Relaxed structures from a DFT study of SiCl4 adsorbed on bare AlN(10-10)

They can include metastable forms and reference structures, such as a clean host or a free molecule. Learned potentials proposed many of the starting structures, and made any amorphous part.

A slab (Al48Cl4N48Si), relaxed in r2SCAN+rVV10 with the first 48 atoms held:
101
Lattice="10.556 0 0 -4.6852 8.7729 0 0 0 30" pbc="T T F"
N 8.3 0.931 5.001
N 0.482 2.393 5
N 3.22 3.856 5
N 5.958 5.318 5
N -1.861 6.78 5
N 0.877 8.242 5
Al 1.306 0.851 5.201
Al 4.044 2.313 5.201
Al 6.782 3.775 5.202
Al -1.037 5.237 5.201
Al 1.701 6.699 5.201
Al 4.439 8.161 5.201
Al 6.656 0.716 5.763
N 3.024 0.928 5.84
Al -1.162 2.178 5.763
N 5.762 2.39 5.841
Al 1.576 3.64 5.763
N -2.057 3.853 5.841
Al 4.313 5.102 5.763
N 0.681 5.315 5.84
Al -3.505 6.564 5.763
N 3.419 6.777 5.84
Al -0.767 8.026 5.763
N -4.399 8.239 5.84
N 6.92 0.221 7.64
N -0.898 1.683 7.64
N 1.84 3.146 7.64
N 4.577 4.608 7.64
N -3.241 6.07 7.64
N -0.503 7.532 7.64
Al -0.009 0.019 7.68
Al 2.728 1.482 7.68
Al 5.466 2.944 7.681
Al -2.352 4.406 7.681
Al 0.386 5.868 7.68
Al 3.123 7.33 7.68
Al 5.277 0.003 8.512
N 1.644 0.218 8.535
Al 8.015 1.465 8.512
N 4.381 1.681 8.535
Al 0.197 2.927 8.512
N 7.119 3.143 8.536
Al 2.934 4.389 8.512
N -0.699 4.605 8.535
Al 5.673 5.851 8.512
N 2.038 6.067 8.535
Al -2.146 7.314 8.512
N 4.777 7.529 8.535
Al 1.369 0.732 10.345
N 8.286 0.948 10.324
Al 4.107 2.194 10.345
N 0.471 2.41 10.321
Al 6.843 3.659 10.346
N 3.211 3.874 10.321
Al -0.976 5.123 10.345
N 5.951 5.338 10.324
Al 1.761 6.585 10.345
N -1.868 6.8 10.324
Al 4.501 8.045 10.345
N 0.865 8.259 10.324
Al 6.631 0.746 11.183
N 3.012 0.951 11.211
Al 9.373 2.211 11.171
N 5.75 2.414 11.218
Al 1.556 3.676 11.17
N -2.07 3.877 11.218
Al 4.297 5.138 11.171
N 0.667 5.34 11.218
Al -3.517 6.601 11.182
N 3.406 6.801 11.218
Al -0.785 8.059 11.193
N 6.143 8.261 11.217
N 6.925 0.197 13.024
N 9.666 1.657 13.008
N 1.853 3.121 13.003
N 4.594 4.586 13.008
N -3.224 6.052 13.023
N -0.494 7.513 13.031
Al 2.747 1.445 13.079
Al 5.48 2.907 13.092
Al -2.334 4.373 13.092
Al 0.402 5.837 13.093
Al 3.14 7.297 13.092
Al -4.672 8.76 13.091
Al 7.95 1.583 13.643
Al 0.137 3.037 13.637
Al 2.876 4.5 13.637
Al 5.61 5.971 13.643
Al 5.214 0.117 13.707
Al -2.207 7.429 13.707
N 1.651 0.213 13.856
N 4.382 1.671 13.857
N 7.127 3.127 13.865
N -0.685 4.578 13.857
N 2.053 6.04 13.857
N 4.785 7.514 13.865
Cl -1.891 6.628 16.233
Cl 1.007 8.169 16.234
Cl 2.934 1.087 17.127
Si -0.816 8.101 17.172
Cl -0.489 7.485 19.063

A slab (Al48Cl4N48Si), relaxed in r2SCAN+rVV10 with the first 48 atoms held:
101
Lattice="10.556 0 0 -4.6852 8.7729 0 0 0 30" pbc="T T F"
N 8.3 0.931 5.001
N 0.482 2.393 5
N 3.22 3.856 5
N 5.958 5.318 5
N -1.861 6.78 5
N 0.877 8.242 5
Al 1.306 0.851 5.201
Al 4.044 2.313 5.201
Al 6.782 3.775 5.202
Al -1.037 5.237 5.201
Al 1.701 6.699 5.201
Al 4.439 8.161 5.201
Al 6.656 0.716 5.763
N 3.024 0.928 5.84
Al -1.162 2.178 5.763
N 5.762 2.39 5.841
Al 1.576 3.64 5.763
N -2.057 3.853 5.841
Al 4.313 5.102 5.763
N 0.681 5.315 5.84
Al -3.505 6.564 5.763
N 3.419 6.777 5.84
Al -0.767 8.026 5.763
N -4.399 8.239 5.84
N 6.92 0.221 7.64
N -0.898 1.683 7.64
N 1.84 3.146 7.64
N 4.577 4.608 7.64
N -3.241 6.07 7.64
N -0.503 7.532 7.64
Al -0.009 0.019 7.68
Al 2.728 1.482 7.68
Al 5.466 2.944 7.681
Al -2.352 4.406 7.681
Al 0.386 5.868 7.68
Al 3.123 7.33 7.68
Al 5.277 0.003 8.512
N 1.644 0.218 8.535
Al 8.015 1.465 8.512
N 4.381 1.681 8.535
Al 0.197 2.927 8.512
N 7.119 3.143 8.536
Al 2.934 4.389 8.512
N -0.699 4.605 8.535
Al 5.673 5.851 8.512
N 2.038 6.067 8.535
Al -2.146 7.314 8.512
N 4.777 7.529 8.535
Al 1.369 0.733 10.345
N 8.29 0.948 10.322
Al 4.106 2.195 10.346
N 0.472 2.411 10.322
Al 6.843 3.661 10.347
N 3.211 3.873 10.322
Al -0.975 5.122 10.345
N 5.95 5.339 10.325
Al 1.761 6.585 10.346
N -1.87 6.797 10.32
Al 4.502 8.044 10.346
N 0.863 8.26 10.325
Al 6.636 0.75 11.173
N 3.01 0.952 11.217
Al -1.181 2.212 11.174
N 5.75 2.415 11.218
Al 1.557 3.675 11.174
N -2.069 3.876 11.219
Al 4.296 5.138 11.172
N 0.668 5.338 11.219
Al -3.516 6.603 11.186
N 3.405 6.8 11.217
Al -0.793 8.057 11.186
N -4.412 8.264 11.217
N 6.932 0.199 13.013
N -0.886 1.659 13.013
N 1.852 3.122 13.013
N 4.589 4.585 13.013
N -3.224 6.054 13.017
N -0.5 7.509 13.017
Al 2.741 1.44 13.091
Al 5.482 2.911 13.093
Al -2.337 4.377 13.092
Al 0.401 5.839 13.092
Al 3.141 7.298 13.093
Al -4.668 8.758 13.09
Al 5.211 0.118 13.643
Al 7.951 1.585 13.646
Al 0.135 3.043 13.649
Al 2.87 4.509 13.647
Al 5.613 5.97 13.642
Al -2.201 7.416 13.742
N 1.651 0.205 13.87
N 4.389 1.663 13.857
N 7.128 3.127 13.862
N -0.689 4.586 13.862
N 2.046 6.051 13.862
N 4.787 7.512 13.857
Cl -1.792 6.648 16.103
Cl 3.071 1.099 17.007
Cl 5.987 8.296 17.005
Si -2.596 8.153 17.318
Cl -2.242 7.485 19.196

A slab (Al48Cl4N48Si), relaxed in r2SCAN+rVV10 with the first 48 atoms held:
101
Lattice="10.556 0 0 -4.6852 8.7729 0 0 0 30" pbc="T T F"
N 8.3 0.931 5.001
N 0.482 2.393 5
N 3.22 3.856 5
N 5.958 5.318 5
N -1.861 6.78 5
N 0.877 8.242 5
Al 1.306 0.851 5.201
Al 4.044 2.313 5.201
Al 6.782 3.775 5.202
Al -1.037 5.237 5.201
Al 1.701 6.699 5.201
Al 4.439 8.161 5.201
Al 6.656 0.716 5.763
N 3.024 0.928 5.84
Al -1.162 2.178 5.763
N 5.762 2.39 5.841
Al 1.576 3.64 5.763
N -2.057 3.853 5.841
Al 4.313 5.102 5.763
N 0.681 5.315 5.84
Al -3.505 6.564 5.763
N 3.419 6.777 5.84
Al -0.767 8.026 5.763
N -4.399 8.239 5.84
N 6.92 0.221 7.64
N -0.898 1.683 7.64
N 1.84 3.146 7.64
N 4.577 4.608 7.64
N -3.241 6.07 7.64
N -0.503 7.532 7.64
Al -0.009 0.019 7.68
Al 2.728 1.482 7.68
Al 5.466 2.944 7.681
Al -2.352 4.406 7.681
Al 0.386 5.868 7.68
Al 3.123 7.33 7.68
Al 5.277 0.003 8.512
N 1.644 0.218 8.535
Al 8.015 1.465 8.512
N 4.381 1.681 8.535
Al 0.197 2.927 8.512
N 7.119 3.143 8.536
Al 2.934 4.389 8.512
N -0.699 4.605 8.535
Al 5.673 5.851 8.512
N 2.038 6.067 8.535
Al -2.146 7.314 8.512
N 4.777 7.529 8.535
Al 1.363 0.744 10.336
N 8.298 0.948 10.326
N 0.472 2.412 10.318
Al 6.834 3.661 10.338
N 3.207 3.866 10.326
Al -0.975 5.121 10.34
N 5.947 5.346 10.326
Al 1.767 6.592 10.338
N -1.87 6.797 10.314
Al 4.51 8.046 10.35
N 0.859 8.267 10.326
Al 4.1 2.19 10.35
Al 6.64 0.75 11.179
N 2.987 0.935 11.246
Al -1.177 2.222 11.185
N 5.742 2.41 11.212
Al 1.547 3.676 11.185
N 8.474 3.874 11.19
Al 4.294 5.134 11.178
N 0.677 5.348 11.189
Al -3.502 6.596 11.197
N 3.413 6.804 11.212
Al -0.795 8.042 11.197
N -4.384 8.274 11.245
N 6.942 0.196 13.02
N -0.86 1.653 13.014
N 1.844 3.098 13.014
N 4.586 4.575 13.02
N -3.233 6.076 13.009
N -0.513 7.529 13.009
Al 2.782 1.468 13.067
Al 5.488 2.904 13.088
Al 8.211 4.379 13.051
Al 0.404 5.847 13.051
Al 3.144 7.29 13.088
Al 5.843 8.74 13.067
Al 5.225 0.1 13.664
Al 7.97 1.583 13.652
Al 0.124 3.063 13.747
Al 2.862 4.493 13.652
N -0.704 4.613 13.742
Al 5.621 5.949 13.664
N 4.398 1.648 13.849
N 7.136 3.123 13.83
N 2.046 6.042 13.83
N 4.794 7.497 13.849
Al -2.087 7.204 13.936
N 1.66 0.188 14.094
Si 1.475 0.533 15.762
Cl 0.444 2.465 15.945
Cl -1.803 6.668 15.993
Cl 3.096 1.055 16.864
Cl 6.009 8.249 16.863
